Relaxed structures: R-3m BaSiF6(11-20) on R-3c Al2O3(0001)

2 cells of BaSiF6(11-20) on 3 of Al2O3(0001), with [1-10-1] along [1-210]; the film is strained by +2.7% and −0.1% in the plane and −0.4% along its normal. The learned potential PET-MAD placed the film on the substrate, for up to three pairs of terminations. DFT then relaxed up to 6 Å on each side of the interface, with the rest of the substrate held and the rest of the film rigid, and the same atoms of each slab alone.

The interface (48 Al, 12 Ba, 72 F, 72 O and 12 Si atoms), relaxed in r2SCAN+rVV10:
216
Lattice="4.7491 0 0 -2.3745 12.3384 0 0 0 51.2" pbc="T T F"
Al 0.001 2.742 6.679
Al 2.375 6.855 6.679
Al 0.001 10.968 6.679
O 3.249 0.062 6.872
O 0.804 1.268 6.872
O 3.071 2.781 6.871
O 0.875 4.175 6.872
O 3.178 5.381 6.872
O 0.697 6.894 6.871
O -1.5 8.288 6.872
O 0.804 9.494 6.872
O -1.678 11.007 6.871
Al 2.375 1.37 7.754
Al 0 5.483 7.754
Al 2.375 9.595 7.754
Al 0 0 8.018
Al 2.375 4.112 8.018
Al 0 8.225 8.018
O 1.637 0.089 9.018
O 3.853 1.371 9.019
O 1.634 2.649 9.018
O -0.737 4.202 9.018
O 1.478 5.484 9.019
O -0.74 6.762 9.018
O 1.637 8.314 9.018
O -0.896 9.596 9.019
O 1.634 10.875 9.018
Al 0 2.741 9.893
Al 2.375 6.854 9.893
Al 0 10.967 9.893
Al 2.374 1.371 10.35
Al 0 5.484 10.35
Al 2.374 9.597 10.35
O 0.727 1.482 11.195
O 3.295 2.742 11.195
O 0.727 4.001 11.195
O 3.102 5.595 11.195
O 0.92 6.855 11.195
O 3.102 8.114 11.195
O 0.727 9.708 11.195
O -1.454 10.967 11.195
O 0.727 12.227 11.195
Al 0 0 12.034
Al 2.375 4.113 12.034
Al 0 8.226 12.034
Al 0 2.742 12.516
Al 2.374 6.855 12.516
Al 0 10.967 12.516
O 1.454 0 13.354
O 4.022 1.26 13.354
O 1.647 2.853 13.354
O 3.829 4.113 13.354
O 1.647 5.372 13.354
O -0.727 6.966 13.354
O 1.454 8.226 13.354
O -0.727 9.485 13.354
O 1.647 11.079 13.354
Al 2.374 1.371 14.192
Al 0 5.484 14.192
Al 2.374 9.597 14.192
Al 0 0 14.675
Al 2.375 4.113 14.675
Al 0 8.226 14.675
O 3.102 0.111 15.513
O 0.92 1.371 15.513
O 3.102 2.631 15.513
O 0.727 4.224 15.513
O 3.295 5.484 15.513
O 0.727 6.743 15.513
O 3.102 8.337 15.513
O 0.92 9.597 15.513
O -1.647 10.856 15.513
Al 0 2.742 16.351
Al 2.374 6.855 16.351
Al 0 10.967 16.351
Al 2.374 1.371 16.834
Al 0 5.484 16.834
Al 2.374 9.597 16.834
O 4.022 1.482 17.672
O 1.454 2.742 17.672
O -0.727 4.001 17.672
O 1.647 5.595 17.672
O -0.92 6.855 17.672
O 1.647 8.114 17.672
O -0.727 9.708 17.672
O 1.454 10.967 17.672
O -0.727 12.227 17.672
Al 0.012 0.041 18.549
Al 2.374 4.114 18.537
Al -0.014 8.182 18.54
Al 0.004 10.958 18.835
Al 0 2.769 19.017
Al 2.375 6.846 19.022
O 0.725 1.244 19.835
O 3.096 2.83 19.836
O -1.457 8.253 19.842
O 0.901 4.142 19.852
O 3.118 5.382 19.86
O 0.727 6.986 19.853
O 0.734 9.629 19.924
O -1.526 11.042 19.915
O 0.865 12.249 19.901
Al 2.371 1.434 20.913
Al -0.01 5.47 20.909
Al 2.407 9.559 20.951
Al 2.372 4.134 21.145
Al 0.035 0.035 21.213
Al -0.011 8.182 21.185
Al 0.04 10.968 21.284
O 1.637 0.046 21.995
O 3.892 1.348 21.959
O 1.642 2.722 21.976
O -0.804 4.188 22.038
O 1.503 5.439 22.043
O -0.743 6.798 22.014
O 1.586 8.308 21.974
O -0.813 9.6 22
O 1.645 10.94 22.012
Al 0.001 2.733 22.469
Al 2.357 6.867 22.488
F 0.207 2.505 24.231
F 2.119 7.02 24.254
F -0.507 8.231 24.543
Ba -0.051 10.948 24.477
F 2.806 1.329 24.565
F 0.03 0.243 25.222
F 2.276 9.299 25.245
Si 4.028 1.705 25.61
Si 3.046 7.847 25.62
Ba 1.164 4.773 25.743
F 3.417 3.295 25.764
F -1.071 6.268 25.774
F 0.599 2.179 26.546
F 1.744 7.359 26.572
F 3.205 1.121 26.899
F -0.855 8.445 26.884
F 2.433 4.255 27.987
F -0.099 5.29 27.989
F 1.286 10.381 27.969
F -1.319 11.493 27.972
F -0.522 3.215 29.134
F 2.86 6.32 29.13
Si 2.355 10.937 29.132
F 4.031 0.146 29.2
Ba 1.744 1.594 29.161
Si 3.542 4.767 29.175
Ba 0.592 7.941 29.163
F -1.694 9.389 29.194
F 2.445 4.236 30.338
F -0.111 5.295 30.343
F 1.258 10.406 30.338
F -1.299 11.464 30.343
F 3.039 1.153 31.523
F 0.482 2.209 31.518
F 1.852 7.322 31.523
F -0.705 8.379 31.518
F 0.063 0.127 32.708
Si 4.136 1.685 32.707
F 3.443 3.237 32.708
Ba 1.163 4.766 32.707
F -1.124 6.296 32.708
Si 2.948 7.854 32.707
F 2.256 9.407 32.708
Ba -0.024 10.935 32.707
F 3.039 1.152 33.891
F 0.482 2.21 33.896
F 1.851 7.321 33.891
F -0.705 8.38 33.896
F 2.445 4.237 35.076
F -0.111 5.294 35.071
F 1.258 10.407 35.076
F -1.299 11.463 35.071
F 4.037 0.153 36.261
Ba 1.757 1.682 36.26
F -0.53 3.212 36.261
Si 3.542 4.77 36.261
F 2.85 6.322 36.261
Ba 0.57 7.851 36.26
F -1.718 9.381 36.261
Si 2.355 10.939 36.261
F 2.445 4.236 37.444
F -0.111 5.295 37.449
F 1.258 10.406 37.444
F -1.299 11.464 37.449
F 3.039 1.153 38.629
F 0.482 2.209 38.625
F 1.852 7.322 38.629
F -0.705 8.379 38.625
F 0.071 0.132 39.81
Si 4.137 1.68 39.802
F 3.455 3.23 39.815
F -1.117 6.301 39.81
Si 2.95 7.85 39.802
F 2.267 9.399 39.815
Ba 1.17 4.765 39.859
Ba -0.017 10.934 39.859
F 3.049 1.155 41
F 0.481 2.206 40.996
F 1.862 7.324 41
F -0.706 8.376 40.996
F 2.496 4.192 42.232
F -0.15 5.339 42.239
F 1.309 10.362 42.232
F -1.337 11.508 42.239
Ba 1.767 1.68 43.315
Ba 0.579 7.85 43.315
F 3.943 0.125 43.446
F -0.415 3.232 43.442
F 2.756 6.294 43.446
F -1.602 9.401 43.442
Si 3.546 4.763 43.472
Si 2.358 10.933 43.472
F 2.491 4.13 44.593
F -0.154 5.392 44.6
F 1.304 10.299 44.593
F -1.341 11.562 44.6

The strained slab of R-3m BaSiF6(11-20) alone (12 Ba, 72 F and 12 Si atoms), relaxed in r2SCAN+rVV10:
96
Lattice="4.7491 0 0 -2.3745 12.3384 0 0 0 33.6" pbc="T T F"
F 3.112 1.022 6.717
F 0.458 2.303 6.714
F 1.923 7.191 6.717
F -0.729 8.472 6.714
Si 4.16 1.664 7.84
Si 2.973 7.833 7.84
F 0.202 0.135 7.872
F 3.367 3.191 7.864
F -0.986 6.305 7.872
F 2.18 9.361 7.864
Ba 1.192 4.749 7.985
Ba 0.005 10.918 7.985
F 3.115 1.089 9.08
F 0.459 2.239 9.078
F 1.928 7.259 9.08
F -0.729 8.408 9.078
F 2.469 4.227 10.291
F -0.082 5.27 10.296
F 1.282 10.396 10.292
F -1.268 11.439 10.297
Ba 1.787 1.663 11.435
Ba 0.599 7.833 11.435
F 4.069 0.127 11.479
F -0.497 3.202 11.479
Si 3.566 4.748 11.483
F 2.882 6.296 11.479
F -1.684 9.371 11.479
Si 2.378 10.918 11.483
F 2.468 4.218 12.655
F -0.089 5.277 12.659
F 1.28 10.388 12.655
F -1.276 11.446 12.659
F 3.062 1.135 13.839
F 0.505 2.191 13.835
F 1.874 7.304 13.839
F -0.682 8.36 13.835
F 0.086 0.109 15.024
Si 4.158 1.667 15.024
F 3.466 3.22 15.024
Ba 1.186 4.748 15.023
F -1.101 6.278 15.024
Si 2.971 7.836 15.024
F 2.279 9.389 15.024
Ba -0.001 10.917 15.023
F 3.061 1.134 16.208
F 0.505 2.192 16.212
F 1.874 7.303 16.208
F -0.682 8.361 16.212
F 2.468 4.22 17.392
F -0.089 5.276 17.388
F 1.281 10.389 17.392
F -1.276 11.445 17.388
F 4.06 0.135 18.578
Ba 1.78 1.664 18.576
F -0.507 3.194 18.577
Si 3.565 4.752 18.577
F 2.872 6.304 18.578
Ba 0.593 7.833 18.576
F -1.695 9.363 18.577
Si 2.377 10.921 18.577
F 2.468 4.218 19.761
F -0.089 5.277 19.765
F 1.28 10.388 19.761
F -1.276 11.446 19.765
F 3.062 1.135 20.945
F 0.505 2.191 20.941
F 1.874 7.304 20.945
F -0.682 8.36 20.941
F 0.093 0.114 22.127
Si 4.16 1.663 22.118
F 3.477 3.212 22.131
F -1.094 6.283 22.127
Si 2.973 7.832 22.118
F 2.29 9.381 22.131
Ba 1.193 4.747 22.176
Ba 0.006 10.916 22.176
F 3.072 1.137 23.316
F 0.504 2.188 23.312
F 1.885 7.306 23.316
F -0.683 8.358 23.312
F 2.519 4.175 24.549
F 1.332 10.344 24.549
F -0.127 5.321 24.555
F -1.315 11.49 24.555
Ba 1.79 1.662 25.632
Ba 0.602 7.832 25.632
F 3.966 0.107 25.762
F -0.392 3.214 25.759
Si 3.568 4.745 25.789
F 2.779 6.276 25.762
F -1.579 9.383 25.759
Si 2.381 10.915 25.789
F 2.514 4.112 26.91
F -0.131 5.374 26.916
F 1.327 10.281 26.91
F -1.318 11.544 26.916
